Relaxed structures from a DFT study of the reaction Hf-N-H* + SiH2I2 → Hf-N-SiH2I* + HI (next cycle's ligand exchange; following N-H* + HfCl4 → N-HfCl3* + HCl and then N-HfCl3* + NH3 → N-HfCl2(NH2)* + HCl and then N-HfCl2(NH2)* + NH3 → N-HfCl(NH2)2* + HCl and then N-HfCl(NH2)2* + NH3 → N-Hf(NH2)3* + HCl; the grafted Hf is bonded to one N and two NH2 of the surface) on β-Si3N4(0001) with 6.0 NH2 and 6.0 NH per nm²

They can include metastable forms and reference structures, such as a clean host or a free molecule. Learned potentials proposed many of the starting structures, and made any amorphous part.

A slab (H52HfI2N72Si46), relaxed in r2SCAN+rVV10 with the first 60 atoms held:
173
Lattice="13.1581 0 0 -6.5791 11.3953 0 0 0 27.5" pbc="T T F"
H 10.907 0.976 6
H 6.859 1.361 6
H 1.971 1.461 6
H 4.328 4.775 6
H 0.28 5.159 6
H 8.55 5.26 6
H -2.251 8.573 6
H 6.859 8.958 6
H 1.971 9.058 6
H 4.546 1.866 6.36
H -0.657 2.727 6.36
H 9.268 3.005 6.359
H -2.033 5.664 6.36
H 5.922 6.525 6.36
H 2.69 6.803 6.359
H 4.546 9.463 6.36
H -0.657 10.323 6.36
H -3.89 10.602 6.359
N 8.772 0 7.197
Si 10.487 0.212 7.197
Si 7.731 1.378 7.197
Si 1.52 2.207 7.197
N -0.203 2.392 7.197
N 4.609 2.426 7.197
N 8.752 2.779 7.197
N 2.193 3.798 7.197
Si 3.908 4.011 7.197
Si 1.152 5.177 7.197
Si 8.099 6.006 7.197
N -1.97 6.225 7.197
N 6.376 6.19 7.197
N 2.173 6.577 7.197
N -4.386 7.597 7.197
Si -2.672 7.809 7.197
Si 7.731 8.975 7.197
Si 1.52 9.804 7.197
N -0.203 9.989 7.197
N 4.609 10.023 7.197
N -4.406 10.375 7.197
N 4.386 0 8.649
N 10.985 1.02 8.649
N 1.97 1.372 8.649
N 6.782 1.406 8.649
Si 5.059 1.591 8.649
Si -1.152 2.42 8.649
Si 9.251 3.586 8.649
N -2.193 3.798 8.649
N 4.406 4.818 8.649
N 0.203 5.205 8.649
N 8.549 5.171 8.649
Si -1.52 5.39 8.649
Si 5.427 6.218 8.649
Si 2.672 7.384 8.649
N 4.386 7.597 8.649
N -2.173 8.617 8.649
N 1.97 8.969 8.649
N 6.782 9.003 8.649
Si 5.059 9.188 8.649
Si -1.152 10.017 8.649
Si -3.908 11.183 8.649
N 8.776 0.001 10.123
Si 10.497 0.201 10.104
Si 7.741 1.389 10.091
Si 1.505 2.209 10.108
N -0.223 2.396 10.103
N 4.615 2.421 10.091
N 8.761 2.792 10.1
N 2.191 3.799 10.125
Si 3.91 4.004 10.103
Si 1.154 5.186 10.101
Si 8.089 6.004 10.104
N -1.957 6.218 10.104
N 6.363 6.18 10.096
N 2.185 6.581 10.093
N -4.379 7.592 10.116
Si -2.663 7.805 10.1
Si 7.736 8.973 10.097
Si 1.507 9.807 10.088
N -0.214 10 10.095
N 4.616 10.007 10.1
N -4.405 10.382 10.095
N 6.784 1.403 11.538
Si 5.063 1.585 11.54
N -2.173 8.638 11.544
N 1.978 8.961 11.527
N 6.789 8.955 11.538
Si 5.082 9.16 11.547
N 4.368 0.015 11.613
N 10.988 1.006 11.56
N 1.955 1.386 11.57
Si -1.169 2.417 11.57
Si 9.236 3.601 11.57
N 4.419 4.787 11.564
N 0.213 5.224 11.556
N 8.535 5.176 11.559
Si -1.506 5.405 11.578
Si 5.43 6.192 11.566
Si 2.677 7.383 11.552
Si -1.153 10.043 11.57
Si -3.925 11.195 11.554
N -2.202 3.812 11.678
N 4.39 7.576 11.653
N 4.573 2.439 12.949
N 8.718 2.708 12.948
Si 1.495 9.812 12.938
N 4.594 10.045 12.926
N -0.173 10.086 12.946
N -4.449 10.345 12.941
Si 10.494 0.211 13.021
Si 7.733 1.311 12.971
Si 1.513 2.222 13.025
N -0.179 2.428 12.965
Si 3.9 4.019 13.03
Si 1.147 5.158 13.014
Si 8.133 6.013 13.027
N 6.433 6.197 12.952
N -1.982 6.302 12.976
N 2.166 6.539 12.953
Si -2.677 7.863 12.994
Si 7.716 8.957 13.012
N 2.2 3.801 13.14
N -4.374 7.609 13.122
N 2.213 11.362 13.124
H 9.47 2.666 13.636
H -0.497 3.146 13.618
H -2.455 5.679 13.636
H 2.926 6.474 13.632
H 4.274 1.787 13.668
H 6.073 6.839 13.656
H 4.546 9.453 13.746
H -4.667 11.024 13.685
H -2.886 9.679 14.183
N 6.746 1.207 14.44
N 4.318 4.907 14.442
N 0.142 5.036 14.404
N 8.743 5.227 14.427
H 1.432 7.986 14.386
N -2.244 8.893 14.392
N 6.758 8.913 14.445
N 10.862 1.085 14.453
N 1.84 1.294 14.452
H 6.033 1.933 14.453
H -0.551 5.759 14.527
N 1.555 8.993 14.501
H 11.812 1.359 14.647
H 8.43 4.291 14.634
H 5.284 5.114 14.646
H 6.3 9.775 14.71
H 2.773 1.131 14.823
Hf -0.467 10.341 15.031
H 2.348 9.14 15.113
H 7.377 1.333 15.23
H 1.203 1.47 15.216
H -2.7 8.462 15.211
H 7.283 8.561 15.246
H 10.353 0.809 15.282
H 3.789 4.697 15.277
H 0.645 4.88 15.269
H 8.775 5.804 15.264
N 4.454 0.041 15.704
H -2.95 10.982 16.089
H 4.596 0.889 16.243
H -1.364 6.364 16.27
N 1.021 10.955 16.451
H 1.698 10.328 16.87
N -0.89 8.926 16.993
H 7.423 0.284 17.14
I -4.129 7.816 17.306
H -1.812 9.281 17.263
Si -0.879 7.207 17.368
I 1.602 6.745 17.476
H -0.191 9.435 17.533
H -1.324 6.831 18.715

A slab (H52HfI2N72Si46), relaxed in r2SCAN+rVV10 with the first 60 atoms held:
173
Lattice="13.1581 0 0 -6.5791 11.3953 0 0 0 27.5" pbc="T T F"
H 10.907 0.976 6
H 6.859 1.361 6
H 1.971 1.461 6
H 4.328 4.775 6
H 0.28 5.159 6
H 8.55 5.26 6
H -2.251 8.573 6
H 6.859 8.958 6
H 1.971 9.058 6
H 4.546 1.866 6.36
H -0.657 2.727 6.36
H 9.268 3.005 6.359
H -2.033 5.664 6.36
H 5.922 6.525 6.36
H 2.69 6.803 6.359
H 4.546 9.463 6.36
H -0.657 10.323 6.36
H -3.89 10.602 6.359
N 8.772 0 7.197
Si 10.487 0.212 7.197
Si 7.731 1.378 7.197
Si 1.52 2.207 7.197
N -0.203 2.392 7.197
N 4.609 2.426 7.197
N 8.752 2.779 7.197
N 2.193 3.798 7.197
Si 3.908 4.011 7.197
Si 1.152 5.177 7.197
Si 8.099 6.006 7.197
N -1.97 6.225 7.197
N 6.376 6.19 7.197
N 2.173 6.577 7.197
N -4.386 7.597 7.197
Si -2.672 7.809 7.197
Si 7.731 8.975 7.197
Si 1.52 9.804 7.197
N -0.203 9.989 7.197
N 4.609 10.023 7.197
N -4.406 10.375 7.197
N 4.386 0 8.649
N 10.985 1.02 8.649
N 1.97 1.372 8.649
N 6.782 1.406 8.649
Si 5.059 1.591 8.649
Si -1.152 2.42 8.649
Si 9.251 3.586 8.649
N -2.193 3.798 8.649
N 4.406 4.818 8.649
N 0.203 5.205 8.649
N 8.549 5.171 8.649
Si -1.52 5.39 8.649
Si 5.427 6.218 8.649
Si 2.672 7.384 8.649
N 4.386 7.597 8.649
N -2.173 8.617 8.649
N 1.97 8.969 8.649
N 6.782 9.003 8.649
Si 5.059 9.188 8.649
Si -1.152 10.017 8.649
Si -3.908 11.183 8.649
N 8.771 0 10.122
Si 10.489 0.205 10.1
Si 7.737 1.388 10.105
Si 1.509 2.206 10.104
N -0.218 2.385 10.099
N 4.614 2.413 10.102
N 8.763 2.789 10.094
N 2.188 3.796 10.114
Si 3.908 4 10.097
Si 1.159 5.187 10.101
Si 8.084 6.007 10.098
N -1.957 6.218 10.1
N 6.359 6.187 10.093
N 2.178 6.591 10.095
N 8.77 7.595 10.11
Si -2.671 7.802 10.091
Si 7.734 8.98 10.096
Si 1.504 9.806 10.09
N -0.221 9.984 10.116
N 4.611 10.013 10.092
N -4.399 10.384 10.1
Si 9.259 3.61 11.546
N 4.383 4.82 11.539
N 8.533 5.173 11.547
Si 5.41 6.203 11.549
N -2.206 8.62 11.544
N 1.985 8.982 11.537
N 6.775 8.976 11.534
Si 5.066 9.177 11.542
N 10.982 1.006 11.557
N 1.975 1.385 11.562
N 6.797 1.4 11.564
Si 5.076 1.581 11.561
Si -1.16 2.405 11.563
N 0.224 5.226 11.558
Si -1.492 5.395 11.565
Si 2.668 7.396 11.555
Si -1.149 10 11.612
Si -3.903 11.197 11.555
N -2.186 11.391 11.645
N -2.179 3.806 11.653
N 4.382 7.593 11.652
N 4.586 2.478 12.93
N 8.759 2.747 12.924
N 6.403 6.181 12.937
Si 1.495 9.843 12.947
N 4.564 10.064 12.921
N -4.457 10.342 12.939
Si 10.46 0.233 13.02
Si 7.726 1.396 13.029
Si 1.549 2.232 13.014
N -0.154 2.396 12.953
Si 3.909 4.038 13.013
Si 1.144 5.167 13.028
Si 8.097 5.988 13.013
N -1.985 6.279 12.953
N 2.169 6.551 12.966
Si -2.735 7.795 12.953
Si 7.689 8.957 13.004
N -0.194 9.927 13.027
N 8.753 0.006 13.146
N 2.207 3.812 13.124
N 8.728 7.586 13.1
H 9.488 2.736 13.634
H -0.489 3.093 13.622
H 2.966 6.414 13.596
H 6.051 6.825 13.643
H -2.302 5.652 13.689
H 4.446 9.449 13.716
H -4.535 10.996 13.721
H 4.85 2.024 13.796
H -2.982 9.599 14.108
H 1.803 7.972 14.324
N 10.864 1.096 14.446
N 4.314 4.939 14.424
N 0.168 5.045 14.439
N 8.682 5.222 14.441
N -2.398 8.793 14.371
N 6.732 8.926 14.44
N 1.973 1.373 14.481
N 6.814 1.487 14.494
N 1.742 8.982 14.483
H 11.805 1.393 14.639
H 8.387 4.28 14.645
H 5.295 5.12 14.586
H 6.209 9.765 14.649
H 6.615 2.418 14.841
H -0.269 5.904 14.773
H 1.174 1.078 15.03
H -2.743 11.26 15.045
H 2.59 1.896 15.094
H 2.501 9.289 15.078
Hf -0.429 9.519 15.134
H 7.224 0.927 15.247
H 0.683 4.634 15.209
H -2.91 8.41 15.175
H 10.313 0.94 15.276
H 3.898 4.571 15.272
H 8.652 5.797 15.274
H 7.272 8.668 15.262
H 5.211 0.615 15.445
N -1.968 11.214 15.71
N -0.465 7.654 15.999
H -1.324 7.255 16.362
N 0.619 10.689 16.518
H 0.28 7.367 16.624
H 1.53 10.402 16.858
H 0.242 11.31 17.226
Si 3.908 0.123 17.326
H 2.542 0.648 17.381
I 4.855 2.662 17.463
I -3.947 9.008 17.465
H -1.871 11.094 18.475

A slab (H52HfI2N72Si46), relaxed in r2SCAN+rVV10 with the first 60 atoms held:
173
Lattice="13.1581 0 0 -6.5791 11.3953 0 0 0 27.5" pbc="T T F"
H 10.907 0.976 6
H 6.859 1.361 6
H 1.971 1.461 6
H 4.328 4.775 6
H 0.28 5.159 6
H 8.55 5.26 6
H -2.251 8.573 6
H 6.859 8.958 6
H 1.971 9.058 6
H 4.546 1.866 6.36
H -0.657 2.727 6.36
H 9.268 3.005 6.359
H -2.033 5.664 6.36
H 5.922 6.525 6.36
H 2.69 6.803 6.359
H 4.546 9.463 6.36
H -0.657 10.323 6.36
H -3.89 10.602 6.359
N 8.772 0 7.197
Si 10.487 0.212 7.197
Si 7.731 1.378 7.197
Si 1.52 2.207 7.197
N -0.203 2.392 7.197
N 4.609 2.426 7.197
N 8.752 2.779 7.197
N 2.193 3.798 7.197
Si 3.908 4.011 7.197
Si 1.152 5.177 7.197
Si 8.099 6.006 7.197
N -1.97 6.225 7.197
N 6.376 6.19 7.197
N 2.173 6.577 7.197
N -4.386 7.597 7.197
Si -2.672 7.809 7.197
Si 7.731 8.975 7.197
Si 1.52 9.804 7.197
N -0.203 9.989 7.197
N 4.609 10.023 7.197
N -4.406 10.375 7.197
N 4.386 0 8.649
N 10.985 1.02 8.649
N 1.97 1.372 8.649
N 6.782 1.406 8.649
Si 5.059 1.591 8.649
Si -1.152 2.42 8.649
Si 9.251 3.586 8.649
N -2.193 3.798 8.649
N 4.406 4.818 8.649
N 0.203 5.205 8.649
N 8.549 5.171 8.649
Si -1.52 5.39 8.649
Si 5.427 6.218 8.649
Si 2.672 7.384 8.649
N 4.386 7.597 8.649
N -2.173 8.617 8.649
N 1.97 8.969 8.649
N 6.782 9.003 8.649
Si 5.059 9.188 8.649
Si -1.152 10.017 8.649
Si -3.908 11.183 8.649
N 8.771 0.002 10.112
Si 10.489 0.208 10.098
Si 7.739 1.389 10.102
Si 1.509 2.204 10.105
N -0.217 2.388 10.098
N 4.612 2.41 10.103
N 8.761 2.793 10.093
N 2.188 3.795 10.116
Si 3.906 3.998 10.097
Si 1.159 5.186 10.1
Si 8.091 6.008 10.097
N -1.954 6.22 10.102
N 6.365 6.183 10.093
N 2.177 6.589 10.092
N -4.386 7.597 10.105
Si -2.669 7.803 10.091
Si 7.728 8.977 10.101
Si 1.505 9.809 10.087
N -0.221 9.986 10.115
N 4.609 10.013 10.096
N -4.405 10.384 10.105
N 10.958 1.034 11.544
Si 9.263 3.61 11.546
N 4.376 4.817 11.542
N 8.552 5.181 11.543
Si 5.409 6.2 11.539
Si 2.674 7.399 11.546
N -2.201 8.621 11.543
N 1.997 8.985 11.529
N 6.771 8.956 11.544
N 1.974 1.384 11.566
N 6.797 1.398 11.558
Si 5.077 1.575 11.559
Si -1.164 2.41 11.558
N 0.229 5.228 11.561
Si -1.487 5.401 11.568
N 4.384 7.585 11.631
Si 5.055 9.181 11.556
Si -1.141 9.998 11.616
Si -3.91 11.192 11.565
N -2.176 3.815 11.656
N -2.19 11.386 11.656
N -0.155 2.399 12.948
N 4.599 2.475 12.93
N 8.755 2.756 12.926
N 6.412 6.155 12.922
Si 1.513 9.841 12.944
N 4.567 10.062 12.935
Si 10.472 0.228 13.008
Si 7.734 1.392 13.017
Si 1.545 2.233 13.016
Si 3.911 4.026 13.01
Si 1.151 5.17 13.028
Si 8.106 5.981 13.011
N -1.964 6.285 12.965
N 2.179 6.549 12.959
Si -2.721 7.798 12.955
Si 7.696 8.939 13.007
N -0.181 9.923 13.026
N -4.472 10.34 12.955
N 8.763 0.008 13.123
N 2.209 3.813 13.131
N 8.746 7.575 13.076
H 9.492 2.724 13.629
H -0.507 3.069 13.633
H 2.969 6.457 13.598
H -2.287 5.653 13.694
H 5.145 9.794 13.741
H -4.533 10.997 13.737
H 4.829 2.005 13.795
H 5.89 6.358 13.762
H -2.935 9.633 14.064
H 1.795 7.971 14.3
N 10.872 1.108 14.431
N -2.385 8.816 14.362
N 1.975 1.379 14.484
N 6.829 1.468 14.487
N 4.349 4.886 14.454
N 0.189 5.066 14.452
N 8.661 5.229 14.454
N 1.756 8.98 14.475
N 6.735 9.049 14.45
H 11.833 1.332 14.63
H 8.401 4.278 14.663
H 6.637 2.396 14.845
H 5.304 4.767 14.768
H -0.24 5.925 14.784
H 6.431 8.161 14.83
H 1.186 1.073 15.042
H 2.57 9.254 15.01
H 2.597 1.899 15.092
Hf -0.394 9.524 15.147
H -2.704 11.256 15.078
H 7.262 0.917 15.234
H 0.698 4.646 15.221
H 3.755 4.636 15.237
H -2.926 8.48 15.167
H 7.231 9.51 15.211
H 10.36 0.856 15.265
H 8.661 5.808 15.284
H 5.277 0.629 15.387
N -1.908 11.253 15.717
N -0.552 7.713 16.095
H -1.395 7.165 16.203
N 0.683 10.659 16.524
H 1.631 10.415 16.784
H 0.065 7.471 16.861
Si 4.019 0.225 17.337
H 0.338 11.275 17.251
H 2.729 0.916 17.418
I -4.104 9.296 17.397
I 5.219 2.67 17.504
H -1.798 11.111 18.478

A slab (H52HfI2N72Si46), relaxed in r2SCAN+rVV10 with the first 60 atoms held:
173
Lattice="13.1581 0 0 -6.5791 11.3953 0 0 0 27.5" pbc="T T F"
H 10.907 0.976 6
H 6.859 1.361 6
H 1.971 1.461 6
H 4.328 4.775 6
H 0.28 5.159 6
H 8.55 5.26 6
H -2.251 8.573 6
H 6.859 8.958 6
H 1.971 9.058 6
H 4.546 1.866 6.36
H -0.657 2.727 6.36
H 9.268 3.005 6.359
H -2.033 5.664 6.36
H 5.922 6.525 6.36
H 2.69 6.803 6.359
H 4.546 9.463 6.36
H -0.657 10.323 6.36
H -3.89 10.602 6.359
N 8.772 0 7.197
Si 10.487 0.212 7.197
Si 7.731 1.378 7.197
Si 1.52 2.207 7.197
N -0.203 2.392 7.197
N 4.609 2.426 7.197
N 8.752 2.779 7.197
N 2.193 3.798 7.197
Si 3.908 4.011 7.197
Si 1.152 5.177 7.197
Si 8.099 6.006 7.197
N -1.97 6.225 7.197
N 6.376 6.19 7.197
N 2.173 6.577 7.197
N -4.386 7.597 7.197
Si -2.672 7.809 7.197
Si 7.731 8.975 7.197
Si 1.52 9.804 7.197
N -0.203 9.989 7.197
N 4.609 10.023 7.197
N -4.406 10.375 7.197
N 4.386 0 8.649
N 10.985 1.02 8.649
N 1.97 1.372 8.649
N 6.782 1.406 8.649
Si 5.059 1.591 8.649
Si -1.152 2.42 8.649
Si 9.251 3.586 8.649
N -2.193 3.798 8.649
N 4.406 4.818 8.649
N 0.203 5.205 8.649
N 8.549 5.171 8.649
Si -1.52 5.39 8.649
Si 5.427 6.218 8.649
Si 2.672 7.384 8.649
N 4.386 7.597 8.649
N -2.173 8.617 8.649
N 1.97 8.969 8.649
N 6.782 9.003 8.649
Si 5.059 9.188 8.649
Si -1.152 10.017 8.649
Si -3.908 11.183 8.649
N 8.776 0.006 10.111
Si 10.497 0.207 10.103
Si 7.74 1.389 10.1
Si 1.506 2.214 10.105
N -0.22 2.406 10.1
N 4.618 2.413 10.1
N 8.757 2.798 10.11
N 2.19 3.802 10.124
Si 3.91 3.998 10.102
Si 1.153 5.19 10.107
Si 8.086 6.004 10.101
N -1.956 6.218 10.106
N 6.361 6.176 10.092
N 2.18 6.586 10.095
N -4.383 7.591 10.109
Si -2.668 7.801 10.089
Si 7.736 8.974 10.092
Si 1.512 9.812 10.086
N -0.214 9.996 10.099
N 4.61 10.01 10.088
N -4.405 10.385 10.097
N 11 1.014 11.549
N -2.202 8.642 11.529
N 6.776 8.945 11.521
N 1.997 8.979 11.525
Si 5.069 9.151 11.524
N 4.377 0.001 11.641
N 1.969 1.398 11.568
N 6.791 1.39 11.561
Si 5.071 1.578 11.556
Si -1.167 2.426 11.567
Si 9.236 3.611 11.58
N 4.414 4.782 11.562
N 0.22 5.24 11.57
N 8.533 5.187 11.56
Si -1.499 5.415 11.587
Si 5.417 6.188 11.551
Si 2.669 7.394 11.553
N 4.383 7.569 11.633
Si -1.143 10.02 11.581
Si -3.923 11.202 11.552
N -2.2 3.824 11.685
N 6.407 6.188 12.94
Si 1.527 9.843 12.937
N 4.6 10.035 12.892
N -4.501 10.37 12.933
Si 10.524 0.207 13.02
Si 7.747 1.322 13
Si 1.527 2.243 13.02
N 4.585 2.44 12.962
N -0.161 2.453 12.95
N 8.699 2.742 12.967
Si 3.912 4.021 13.035
Si 1.153 5.184 13.037
Si 8.101 6.016 13.022
N -1.987 6.327 12.979
N 2.159 6.574 12.969
Si -2.724 7.863 12.959
Si 7.68 8.969 12.995
N -0.163 9.979 12.965
N 8.821 -0.001 13.072
N 2.208 3.82 13.149
N 8.744 7.619 13.117
H -0.51 3.133 13.627
H 2.925 6.512 13.64
H 4.308 1.797 13.697
H 9.343 2.857 13.747
H -2.404 5.691 13.662
H 6.018 6.786 13.663
H 4.601 9.473 13.732
H -4.733 11.06 13.666
H -3.028 9.757 14.021
N -2.396 8.986 14.314
N 0.169 5.072 14.439
N 8.686 5.282 14.441
N 6.733 8.941 14.444
N 11.061 0.839 14.504
N 6.871 1.104 14.532
H 12.011 1.184 14.501
N 1.846 1.307 14.453
N 4.338 4.908 14.453
H 6.033 1.677 14.583
N 1.752 9.207 14.563
H 5.319 5.031 14.658
H -0.425 5.851 14.678
H 1.659 8.201 14.672
H 6.294 9.802 14.744
H 2.779 1.153 14.826
H 8.469 4.353 14.765
H 10.505 1.437 15.109
H 2.57 9.546 15.056
Hf -0.525 10.018 15.058
H 1.215 1.512 15.217
H 7.494 1.5 15.242
H 8.908 5.86 15.237
H 7.203 8.507 15.227
H -2.835 8.613 15.152
H 3.829 4.625 15.28
H 0.603 4.686 15.265
N -2.015 11.351 15.755
H -1.275 7.433 15.884
N -0.649 8.198 16.095
H -2.856 10.985 16.191
H 4.829 0.771 16.3
H 9.235 0.223 16.405
H -0.052 7.866 16.842
I 9.85 3.2 16.966
N 0.601 10.402 17.126
H 1.134 9.545 17.249
Si 8.24 0.419 17.467
H 7.253 1.509 17.472
H -0.18 10.329 17.775
I 9.203 0.047 19.682

A slab (H51HfIN72Si46), relaxed in r2SCAN+rVV10 with the first 60 atoms held:
171
Lattice="13.1581 0 0 -6.5791 11.3953 0 0 0 27.5" pbc="T T F"
H 10.907 0.976 6
H 6.859 1.361 6
H 1.971 1.461 6
H 4.328 4.775 6
H 0.28 5.159 6
H 8.55 5.26 6
H -2.251 8.573 6
H 6.859 8.958 6
H 1.971 9.058 6
H 4.546 1.866 6.36
H -0.657 2.727 6.36
H 9.268 3.005 6.359
H -2.033 5.664 6.36
H 5.922 6.525 6.36
H 2.69 6.803 6.359
H 4.546 9.463 6.36
H -0.657 10.323 6.36
H -3.89 10.602 6.359
N 8.772 0 7.197
Si 10.487 0.212 7.197
Si 7.731 1.378 7.197
Si 1.52 2.207 7.197
N -0.203 2.392 7.197
N 4.609 2.426 7.197
N 8.752 2.779 7.197
N 2.193 3.798 7.197
Si 3.908 4.011 7.197
Si 1.152 5.177 7.197
Si 8.099 6.006 7.197
N -1.97 6.225 7.197
N 6.376 6.19 7.197
N 2.173 6.577 7.197
N -4.386 7.597 7.197
Si -2.672 7.809 7.197
Si 7.731 8.975 7.197
Si 1.52 9.804 7.197
N -0.203 9.989 7.197
N 4.609 10.023 7.197
N -4.406 10.375 7.197
N 4.386 0 8.649
N 10.985 1.02 8.649
N 1.97 1.372 8.649
N 6.782 1.406 8.649
Si 5.059 1.591 8.649
Si -1.152 2.42 8.649
Si 9.251 3.586 8.649
N -2.193 3.798 8.649
N 4.406 4.818 8.649
N 0.203 5.205 8.649
N 8.549 5.171 8.649
Si -1.52 5.39 8.649
Si 5.427 6.218 8.649
Si 2.672 7.384 8.649
N 4.386 7.597 8.649
N -2.173 8.617 8.649
N 1.97 8.969 8.649
N 6.782 9.003 8.649
Si 5.059 9.188 8.649
Si -1.152 10.017 8.649
Si -3.908 11.183 8.649
N 8.777 0.006 10.115
Si 10.498 0.205 10.099
Si 7.739 1.389 10.095
Si 1.51 2.211 10.107
N -0.218 2.402 10.097
N 4.617 2.415 10.097
N 8.756 2.795 10.104
N 2.19 3.8 10.12
Si 3.91 4.002 10.107
Si 1.155 5.187 10.104
Si 8.082 6.004 10.101
N -1.963 6.219 10.1
N 6.359 6.18 10.097
N 2.183 6.584 10.095
N 8.773 7.592 10.117
Si -2.67 7.804 10.093
Si 7.735 8.976 10.095
Si 1.513 9.81 10.085
N -0.213 9.994 10.099
N 4.616 10.011 10.095
N -4.4 10.382 10.1
N 11.002 1.019 11.545
N -2.202 8.642 11.54
N 2.009 8.979 11.517
N 6.78 8.952 11.531
Si 5.072 9.157 11.538
N 4.382 0.004 11.641
N 1.966 1.387 11.569
N 6.787 1.393 11.552
Si 5.064 1.587 11.556
Si -1.157 2.431 11.565
Si 9.237 3.606 11.57
N 4.41 4.786 11.563
N 0.21 5.233 11.553
N 8.53 5.179 11.559
Si -1.503 5.409 11.572
Si 5.414 6.186 11.562
Si 2.669 7.386 11.559
Si -1.144 10.023 11.579
Si -3.918 11.196 11.561
N -2.203 3.818 11.674
N 4.385 7.576 11.653
N 6.419 6.19 12.944
Si 1.533 9.826 12.93
N 4.613 10.056 12.919
Si 10.516 0.223 12.999
Si 7.747 1.319 12.978
Si 1.527 2.238 13.021
N -0.168 2.447 12.954
N 4.593 2.455 12.959
N 8.717 2.728 12.963
Si 1.131 5.177 13.031
Si 8.109 6.012 13.016
N -2.012 6.308 12.96
N 2.133 6.572 12.964
Si -2.713 7.856 12.972
Si 7.691 8.964 13.003
N -0.155 9.978 12.956
N -4.476 10.356 12.951
N 2.194 3.821 13.127
Si 3.899 4.034 13.054
N 8.752 7.611 13.139
N 2.239 11.388 13.08
H 9.489 2.664 13.628
H -0.468 3.185 13.601
H -2.452 5.673 13.63
H 4.292 1.816 13.689
H 2.853 6.553 13.685
H 6.014 6.764 13.677
H 4.541 9.456 13.73
H -4.74 11.033 13.681
H -3.036 9.627 14.25
N 10.909 1.105 14.426
N 0.095 5.027 14.391
N 8.711 5.218 14.426
N -2.325 8.89 14.385
N 6.739 8.941 14.448
N 6.829 1.11 14.491
N 1.862 1.316 14.458
H 6.044 1.755 14.546
N 4.319 4.893 14.461
H -0.572 5.778 14.496
N 1.777 9.207 14.541
H 11.868 1.396 14.555
H 8.415 4.267 14.587
H 2.813 1.044 14.706
H 5.276 5.057 14.722
H 1.63 8.218 14.73
H 6.304 9.81 14.726
Hf -0.523 10.146 15.03
H 2.593 9.508 15.055
H -2.588 8.399 15.238
H 7.217 8.535 15.242
H 10.497 0.78 15.288
H 7.452 1.356 15.257
H 1.466 1.776 15.272
H 0.616 4.938 15.268
H 3.686 4.919 15.258
H 8.688 5.758 15.279
N 4.467 0.003 15.644
H 4.638 0.885 16.117
H -2.918 10.993 16.111
H -0.538 7.54 16.271
N -0.377 8.534 16.376
N 0.563 10.777 17.068
H 1.417 11.317 17.144
I 1.978 5.766 17.306
H 2.242 8.912 17.297
Si 0.783 9.023 17.521
H -0.15 11.266 17.598
H 0.465 8.809 18.95
